Relaxed crystal structures

NaNiCo2O6 (C2/m), relaxed in r2SCAN:
{"group": "C2/m", "cell": {"a": 4.825, "b": 8.354, "c": 5.802, "beta": 106.53}, "sites": [["Na", "2c", 0, 0, 0.5], ["Ni", "2b", 0, 0.5, 0], ["Co", "4g", 0, 0.1674, 0], ["O", "4i", 0.2238, 0, 0.1705], ["O", "8j", 0.2261, 0.3346, 0.1718]]}

NiCo2O6 (P-31m), relaxed in r2SCAN:
{"group": "P-31m", "cell": {"a": 4.84, "c": 4.537}, "sites": [["Ni", "1a", 0, 0, 0], ["Co", "2c", "1/3", "2/3", 0], ["O", "6k", 0.333, 0, 0.204]]}

SrLaNi2O4 (I4/mmm), relaxed in r2SCAN:
{"group": "I4/mmm", "cell": {"a": 5.483, "c": 6.845}, "sites": [["La", "2a", 0, 0, 0], ["Sr", "2b", 0, 0, 0.5], ["Ni", "4d", 0, 0.5, 0.25], ["O", "8f", 0.25, 0.25, 0.25]]}
